Relaxed crystal structures

MgAl2O4 (Pnma), relaxed in r2SCAN+rVV10:
{"group": "Pnma", "cell": {"a": 8.634, "b": 2.776, "c": 9.904}, "sites": [["Mg", "4c", 0.245, 0.25, 0.1528], ["Al", "4c", 0.0584, 0.25, 0.3834], ["Al", "4c", 0.087, 0.25, 0.8969], ["O", "4c", 0.0887, 0.25, 0.5706], ["O", "4c", 0.2991, 0.25, 0.8311], ["O", "4c", 0.3797, 0.25, 0.5295], ["O", "4c", 0.4637, 0.25, 0.2838]]}

Mg2HfO4 (R-3m), relaxed in r2SCAN+rVV10:
{"group": "R-3m", "cell": {"a": 3.458, "c": 22.343}, "sites": [["Hf", "3a", 0, 0, 0], ["Mg", "6c", 0, 0, 0.2117], ["O", "6c", 0, 0, 0.2997], ["O", "6c", 0, 0, 0.1182]]}

Mg2SnO4 (R-3m), no spin, relaxed in r2SCAN+rVV10:
{"group": "R-3m", "cell": {"a": 3.386, "c": 23.784}, "sites": [["Sn", "3a", 0, 0, 0], ["Mg", "6c", 0, 0, 0.2105], ["O", "6c", 0, 0, 0.298], ["O", "6c", 0, 0, 0.1214]]}
